Relaxed structures: Pm-3m CuAu3(110) on P21/c LaTaO4(100)

2 cells of CuAu3(110) on 1 of LaTaO4(100), with [1-10] along [010]; the film is strained by −1.7% and −2.5% in the plane and +3.3% along its normal. The learned potential PET-MAD placed the film on the substrate, for up to three pairs of terminations. DFT then relaxed up to 6 Å on each side of the interface, with the rest of the substrate held and the rest of the film rigid, and the same atoms of each slab alone.

The interface (30 Au, 10 Cu, 12 La, 48 O and 12 Ta atoms), relaxed in r2SCAN+rVV10:
112
Lattice="5.5612 0 0 0 7.7989 0 0 0 50.4" pbc="T T F"
O 0.044 1.826 7.418
O 2.738 5.723 7.418
O 2.841 1.549 7.734
O 5.502 5.449 7.734
La 4.105 3.585 8.03
La 4.237 7.484 8.038
Ta 1.314 1.712 8.845
Ta 1.468 5.61 8.846
O 1.811 3.674 8.939
O 0.972 7.573 8.936
O 5.115 2.254 9.867
O 3.227 6.155 9.868
O 2.341 1.475 10.578
O 0.441 5.376 10.578
O 4.637 0.027 11.468
Ta 4.073 1.917 11.487
O 3.706 3.927 11.47
Ta 4.27 5.817 11.488
O 5.506 2.197 12.748
O 2.836 6.096 12.748
La 1.271 0.104 12.797
La 1.509 4.004 12.797
O 2.873 1.884 13.09
O 5.469 5.783 13.09
O 0.092 0.253 14.841
O 2.689 4.153 14.841
La 4.052 2.033 15.134
La 4.29 5.932 15.134
O 0.056 3.839 15.183
O 2.725 7.739 15.183
Ta 1.301 0.177 16.446
Ta 1.479 4.077 16.446
O 1.86 2.111 16.451
O 0.921 6.011 16.451
O 5.09 0.714 17.295
O 3.252 4.613 17.295
O 0.471 3.814 18.102
O 2.31 7.713 18.102
O 3.702 2.416 18.946
O 4.64 6.316 18.946
Ta 4.082 0.451 18.951
Ta 4.26 4.35 18.951
O 5.506 0.688 20.215
O 2.836 4.587 20.215
La 1.509 2.494 20.263
La 1.271 6.394 20.263
O 2.873 0.375 20.556
O 5.469 4.274 20.556
O 2.689 2.643 22.307
O 0.092 6.543 22.307
La 4.052 0.524 22.6
O 0.056 2.33 22.649
La 4.29 4.423 22.6
O 2.725 6.23 22.649
O 1.866 0.605 23.935
Ta 1.483 2.575 23.909
O 0.911 4.498 23.92
Ta 1.306 6.467 23.915
O 3.279 3.101 24.731
O 5.126 7.017 24.818
O 2.362 6.153 25.512
O 0.467 2.3 25.571
O 3.711 0.916 26.426
Ta 4.239 2.852 26.43
O 4.662 4.822 26.448
Ta 4.066 6.742 26.46
O 2.669 3.115 27.48
La 1.482 1.016 27.601
La 1.183 4.903 27.736
O 5.446 6.986 27.814
O 2.728 6.699 27.889
O 5.387 2.753 28.046
Cu 5.33 2.906 30.017
Cu 5.346 6.909 29.992
Au 2.617 2.932 30.075
Au 2.639 6.885 30.132
Au 1.163 4.902 31.213
Au 1.178 1.014 31.291
Au 4.013 4.891 31.304
Au 4.008 1.024 31.378
Cu 2.622 2.979 32.829
Au 5.419 2.971 32.798
Cu 2.619 6.839 32.797
Au 5.414 6.846 32.778
Au 1.256 1.008 34.245
Au 1.254 4.915 34.24
Au 4.036 1.007 34.275
Au 4.031 4.915 34.261
Au 2.633 2.962 35.714
Cu 5.414 2.962 35.714
Au 2.633 6.861 35.714
Cu 5.414 6.861 35.714
Au 1.243 1.012 37.175
Au 4.024 1.012 37.175
Au 1.243 4.912 37.175
Au 4.024 4.912 37.175
Cu 2.632 2.963 38.628
Au 5.415 2.961 38.645
Cu 2.632 6.862 38.628
Au 5.415 6.861 38.645
Au 1.252 1.012 40.08
Au 4.016 1.011 40.076
Au 1.252 4.911 40.08
Au 4.016 4.911 40.076
Au 2.638 2.961 41.598
Cu 5.418 2.962 41.644
Au 2.638 6.86 41.598
Cu 5.418 6.862 41.644
Au 1.206 1.012 42.98
Au 4.081 1.013 42.977
Au 1.206 4.911 42.98
Au 4.081 4.912 42.977

The slab of P21/c LaTaO4(100) alone (12 La, 48 O and 12 Ta atoms), relaxed in r2SCAN+rVV10:
72
Lattice="5.5612 0 0 0 7.7989 0 0 0 33.6" pbc="T T F"
O 0.044 1.826 6.521
O 2.738 5.723 6.521
O 2.841 1.549 6.837
O 5.502 5.449 6.837
La 4.105 3.585 7.133
La 4.237 7.484 7.14
Ta 1.314 1.712 7.948
Ta 1.468 5.61 7.949
O 1.811 3.674 8.042
O 0.972 7.573 8.039
O 5.115 2.254 8.969
O 3.227 6.155 8.971
O 2.341 1.475 9.68
O 0.441 5.376 9.681
O 4.637 0.027 10.571
Ta 4.073 1.917 10.589
O 3.706 3.927 10.572
Ta 4.27 5.817 10.591
La 1.271 0.104 11.9
O 5.506 2.197 11.851
La 1.509 4.004 11.9
O 2.836 6.096 11.851
O 2.873 1.884 12.193
O 5.469 5.783 12.193
O 0.092 0.253 13.944
O 2.689 4.153 13.944
La 4.052 2.033 14.236
La 4.29 5.932 14.236
O 0.056 3.839 14.285
O 2.725 7.739 14.285
Ta 1.301 0.177 15.548
Ta 1.479 4.077 15.548
O 1.86 2.111 15.554
O 0.921 6.011 15.554
O 5.09 0.714 16.398
O 3.252 4.613 16.398
O 0.471 3.814 17.205
O 2.31 7.713 17.205
O 3.702 2.416 18.049
O 4.64 6.316 18.049
Ta 4.082 0.451 18.054
Ta 4.26 4.35 18.054
O 5.506 0.688 19.317
O 2.836 4.587 19.317
La 1.509 2.494 19.366
La 1.271 6.394 19.366
O 2.873 0.375 19.659
O 5.469 4.274 19.659
O 2.689 2.643 21.41
O 0.092 6.543 21.41
La 4.052 0.524 21.703
La 4.29 4.423 21.703
O 0.056 2.33 21.752
O 2.725 6.23 21.752
Ta 1.491 2.605 23.009
Ta 1.289 6.505 23.009
O 1.866 0.601 23.05
O 0.915 4.501 23.05
O 3.23 3.06 23.916
O 5.112 6.96 23.916
O 0.452 2.272 24.634
O 2.33 6.172 24.633
O 3.745 0.857 25.559
Ta 4.257 2.804 25.649
O 4.598 4.756 25.559
Ta 4.086 6.704 25.649
La 1.468 0.936 26.473
La 1.314 4.836 26.471
O 2.729 2.989 26.761
O 0.053 6.888 26.761
O 5.523 2.702 27.081
O 2.82 6.601 27.08

The strained slab of Pm-3m CuAu3(110) alone (30 Au and 10 Cu atoms), relaxed in r2SCAN+rVV10:
40
Lattice="5.5612 0 0 0 7.7989 0 0 0 26.88" pbc="T T F"
Au 2.635 2.965 6.968
Au 2.635 6.864 6.968
Cu 5.416 2.965 7.142
Cu 5.416 6.864 7.142
Au 1.236 1.015 8.263
Au 4.035 1.015 8.263
Au 1.236 4.915 8.263
Au 4.035 4.915 8.263
Cu 2.634 2.966 9.767
Au 5.415 2.965 9.8
Cu 2.634 6.865 9.767
Au 5.415 6.864 9.8
Au 1.251 1.016 11.216
Au 4.018 1.016 11.216
Au 1.251 4.915 11.216
Au 4.018 4.915 11.216
Au 2.634 2.965 12.685
Cu 5.414 2.965 12.685
Au 2.634 6.865 12.685
Cu 5.414 6.865 12.685
Au 1.243 1.016 14.146
Au 4.024 1.016 14.146
Au 1.243 4.915 14.146
Au 4.024 4.915 14.146
Cu 2.632 2.966 15.6
Au 5.415 2.964 15.616
Cu 2.632 6.866 15.6
Au 5.415 6.864 15.616
Au 4.016 1.015 17.048
Au 4.016 4.914 17.048
Au 1.252 1.015 17.052
Au 1.252 4.914 17.052
Au 2.638 2.964 18.57
Cu 5.419 2.966 18.615
Au 2.638 6.864 18.57
Cu 5.419 6.865 18.615
Au 4.081 1.016 19.948
Au 4.081 4.915 19.948
Au 1.206 1.015 19.952
Au 1.206 4.914 19.952

The interface (30 Au, 10 Cu, 12 La, 48 O and 12 Ta atoms), relaxed in r2SCAN+rVV10:
112
Lattice="5.5612 0 0 0 7.7989 0 0 0 50.4" pbc="T T F"
O 0.044 1.826 7.237
O 2.738 5.723 7.237
O 2.841 1.549 7.553
O 5.502 5.449 7.552
La 4.105 3.585 7.849
La 4.237 7.484 7.856
Ta 1.314 1.712 8.664
Ta 1.468 5.61 8.665
O 1.811 3.674 8.758
O 0.972 7.573 8.754
O 5.115 2.254 9.685
O 3.227 6.155 9.687
O 2.341 1.475 10.396
O 0.441 5.376 10.397
O 4.637 0.027 11.287
Ta 4.073 1.917 11.305
O 3.706 3.927 11.288
Ta 4.27 5.817 11.306
La 1.271 0.104 12.615
O 5.506 2.197 12.567
La 1.509 4.004 12.615
O 2.836 6.096 12.567
O 2.873 1.884 12.908
O 5.469 5.783 12.908
O 0.092 0.253 14.659
O 2.689 4.153 14.659
La 4.052 2.033 14.952
O 0.056 3.839 15.001
La 4.29 5.932 14.952
O 2.725 7.739 15.001
Ta 1.301 0.177 16.264
O 1.86 2.111 16.27
Ta 1.479 4.077 16.264
O 0.921 6.011 16.27
O 5.09 0.714 17.114
O 3.252 4.613 17.114
O 0.471 3.814 17.921
O 2.31 7.713 17.921
Ta 4.082 0.451 18.77
O 3.702 2.416 18.765
Ta 4.26 4.35 18.77
O 4.64 6.316 18.765
O 5.506 0.688 20.033
O 2.836 4.587 20.033
La 1.509 2.494 20.082
La 1.271 6.394 20.082
O 2.873 0.375 20.375
O 5.469 4.274 20.375
O 2.689 2.643 22.126
O 0.092 6.543 22.126
La 4.052 0.524 22.419
La 4.29 4.423 22.419
O 0.056 2.33 22.468
O 2.725 6.23 22.468
O 1.86 0.601 23.743
Ta 1.481 2.579 23.727
O 0.921 4.5 23.743
Ta 1.3 6.478 23.728
O 3.28 3.109 24.556
O 5.063 7.009 24.556
O 0.478 2.288 25.389
O 2.304 6.186 25.388
O 3.674 0.943 26.239
Ta 4.263 2.902 26.246
O 4.669 4.843 26.238
Ta 4.081 6.802 26.247
O 2.738 3.159 27.358
O 0.044 7.059 27.358
La 1.549 1.064 27.487
La 1.234 4.962 27.486
O 5.468 2.79 27.821
O 2.875 6.689 27.82
Au 5.549 2.87 30.104
Au 2.79 6.77 30.106
Au 2.699 2.839 30.176
Au 0.08 6.738 30.172
Cu 1.393 0.907 31.482
Au 4.181 0.909 31.521
Cu 1.388 4.809 31.481
Au 4.161 4.809 31.522
Au 0.046 2.861 32.936
Au 2.74 6.761 32.94
Au 2.825 2.865 33.028
Au 5.522 6.764 33.025
Au 1.394 0.912 34.433
Cu 4.173 0.913 34.441
Au 1.388 4.811 34.433
Cu 4.172 4.812 34.441
Au 0.001 2.861 35.899
Au 2.781 2.861 35.899
Au 0.001 6.761 35.899
Au 2.781 6.761 35.899
Cu 1.391 0.912 37.359
Au 4.172 0.912 37.359
Cu 1.391 4.811 37.359
Au 4.172 4.811 37.359
Au 2.788 2.861 38.817
Au 5.558 2.861 38.817
Au 2.788 6.76 38.817
Au 5.558 6.761 38.817
Au 1.393 0.911 40.232
Au 1.393 4.811 40.232
Cu 4.171 0.912 40.262
Cu 4.171 4.812 40.262
Au 0.01 2.861 41.801
Au 2.778 2.861 41.801
Au 0.01 6.76 41.801
Au 2.778 6.761 41.801
Cu 1.396 0.912 42.905
Cu 1.396 4.811 42.905
Au 4.175 0.912 43.118
Au 4.175 4.811 43.118

The strained slab of Pm-3m CuAu3(110) alone (30 Au and 10 Cu atoms), relaxed in r2SCAN+rVV10:
40
Lattice="5.5612 0 0 0 7.7989 0 0 0 26.88" pbc="T T F"
Au 0.053 2.865 6.96
Au 2.735 2.865 6.96
Au 0.053 6.765 6.96
Au 2.735 6.765 6.96
Cu 1.394 0.916 8.29
Au 4.174 0.916 8.333
Cu 1.394 4.815 8.29
Au 4.174 4.815 8.333
Au 2.788 2.866 9.826
Au 5.558 2.866 9.826
Au 2.788 6.765 9.826
Au 5.558 6.765 9.826
Au 1.392 0.916 11.248
Au 1.392 4.816 11.248
Cu 4.172 0.917 11.253
Cu 4.172 4.816 11.253
Au 0.001 2.866 12.733
Au 2.782 2.866 12.733
Au 0.001 6.766 12.733
Au 2.782 6.766 12.733
Cu 1.391 0.916 14.193
Au 4.172 0.916 14.193
Cu 1.391 4.816 14.193
Au 4.172 4.816 14.193
Au 2.788 2.866 15.65
Au 5.559 2.866 15.651
Au 2.788 6.765 15.65
Au 5.559 6.765 15.651
Au 1.393 0.916 17.066
Cu 4.171 0.917 17.096
Au 1.393 4.816 17.066
Cu 4.171 4.817 17.096
Au 0.011 2.865 18.635
Au 2.778 2.866 18.635
Au 0.011 6.765 18.635
Au 2.778 6.766 18.635
Cu 1.396 0.917 19.739
Cu 1.396 4.816 19.739
Au 4.175 0.916 19.952
Au 4.175 4.816 19.952

The interface (30 Au, 10 Cu, 12 La, 48 O and 12 Ta atoms), relaxed in r2SCAN+rVV10:
112
Lattice="5.5612 0 0 0 7.7989 0 0 0 50.4" pbc="T T F"
O 0.044 1.826 6.983
O 2.738 5.723 6.984
O 2.841 1.549 7.299
O 5.502 5.449 7.299
La 4.105 3.585 7.595
La 4.237 7.484 7.603
Ta 1.314 1.712 8.41
Ta 1.468 5.61 8.412
O 1.811 3.674 8.505
O 0.972 7.573 8.501
O 5.115 2.254 9.432
O 3.227 6.155 9.434
O 2.341 1.475 10.143
O 0.441 5.376 10.144
O 4.637 0.027 11.033
O 3.706 3.927 11.035
Ta 4.073 1.917 11.052
Ta 4.27 5.817 11.053
O 5.506 2.197 12.313
O 2.836 6.096 12.313
La 1.271 0.104 12.362
La 1.509 4.004 12.362
O 2.873 1.884 12.655
O 5.469 5.783 12.655
O 0.092 0.253 14.406
O 2.689 4.153 14.406
La 4.052 2.033 14.699
O 0.056 3.839 14.748
La 4.29 5.932 14.699
O 2.725 7.739 14.748
Ta 1.301 0.177 16.011
O 1.86 2.111 16.016
Ta 1.479 4.077 16.011
O 0.921 6.011 16.016
O 5.09 0.714 16.861
O 3.252 4.613 16.861
O 0.471 3.814 17.667
O 2.31 7.713 17.667
Ta 4.082 0.451 18.517
O 3.702 2.416 18.512
Ta 4.26 4.35 18.517
O 4.64 6.316 18.512
O 5.506 0.688 19.78
La 1.509 2.494 19.829
O 2.836 4.587 19.78
La 1.271 6.394 19.829
O 2.873 0.375 20.122
O 5.469 4.274 20.122
O 2.689 2.643 21.873
O 0.092 6.543 21.873
La 4.052 0.524 22.166
O 0.056 2.33 22.214
La 4.29 4.423 22.166
O 2.725 6.23 22.214
O 1.857 0.601 23.49
Ta 1.474 2.571 23.477
O 0.922 4.498 23.484
Ta 1.306 6.469 23.478
O 3.292 3.108 24.288
O 5.058 7.011 24.293
O 0.469 2.294 25.142
O 2.326 6.178 25.12
O 3.663 0.934 26.001
Ta 4.237 2.854 25.971
O 4.694 4.83 26.011
Ta 4.099 6.746 25.971
O 2.694 3.179 27.056
O 0.064 7.066 27.095
La 1.574 1.056 27.317
La 1.192 4.955 27.375
O 5.42 2.746 27.609
O 2.888 6.662 27.558
Au 4.322 2.443 29.502
Au 4.037 6.326 29.459
Au 2.455 0.583 30.511
Au 2.425 4.351 30.505
Cu 5.323 0.428 30.748
Cu 5.313 4.504 30.754
Au 1.032 2.469 31.907
Au 1.143 6.375 31.939
Au 3.805 2.461 32.153
Au 3.872 6.353 32.153
Cu 2.522 0.493 33.521
Au 5.365 0.512 33.517
Cu 2.519 4.408 33.521
Au 5.368 4.402 33.521
Au 1.181 2.449 34.953
Au 3.955 2.452 34.976
Au 1.179 6.35 34.956
Au 3.96 6.353 34.977
Au 2.556 0.5 36.416
Cu 5.337 0.5 36.416
Au 2.556 4.399 36.416
Cu 5.337 4.399 36.416
Au 1.166 2.45 37.877
Au 3.947 2.45 37.877
Au 1.166 6.349 37.877
Au 3.947 6.349 37.877
Cu 2.511 0.5 39.334
Au 5.372 0.499 39.338
Cu 2.511 4.4 39.334
Au 5.372 4.399 39.338
Au 3.833 2.448 40.678
Au 3.833 6.348 40.678
Au 1.091 2.45 40.964
Au 1.091 6.349 40.964
Cu 5.338 0.502 42.134
Cu 5.338 4.401 42.134
Au 2.522 0.5 42.333
Au 2.522 4.399 42.333
Au 4.234 2.452 43.414
Au 4.234 6.351 43.414

The strained slab of Pm-3m CuAu3(110) alone (30 Au and 10 Cu atoms), relaxed in r2SCAN+rVV10:
40
Lattice="5.5612 0 0 0 7.7989 0 0 0 28" pbc="T T F"
Au 4.154 2.426 7.014
Au 4.157 6.334 7.015
Au 2.47 0.48 8.097
Au 2.471 4.38 8.088
Cu 5.283 0.481 8.284
Cu 5.278 4.379 8.279
Au 1.042 6.326 9.45
Au 1.043 2.434 9.451
Au 3.785 2.434 9.753
Au 3.784 6.326 9.754
Cu 2.485 0.482 11.075
Au 5.336 0.481 11.054
Cu 2.486 4.38 11.083
Au 5.338 4.38 11.059
Au 1.156 2.429 12.521
Au 1.157 6.332 12.52
Au 3.947 2.43 12.571
Au 3.948 6.332 12.572
Au 2.523 0.482 13.994
Cu 5.304 0.482 13.994
Au 2.523 4.381 13.994
Cu 5.304 4.381 13.994
Au 1.133 2.432 15.455
Au 3.914 2.432 15.455
Au 1.133 6.331 15.455
Au 3.914 6.331 15.455
Cu 2.478 0.482 16.912
Au 5.339 0.481 16.915
Cu 2.478 4.382 16.912
Au 5.339 4.381 16.915
Au 3.8 2.43 18.256
Au 3.8 6.329 18.256
Au 1.058 2.432 18.541
Au 1.058 6.331 18.541
Cu 5.304 0.483 19.711
Cu 5.304 4.383 19.711
Au 2.489 0.482 19.911
Au 2.489 4.381 19.911
Au 4.201 2.433 20.992
Au 4.201 6.333 20.992
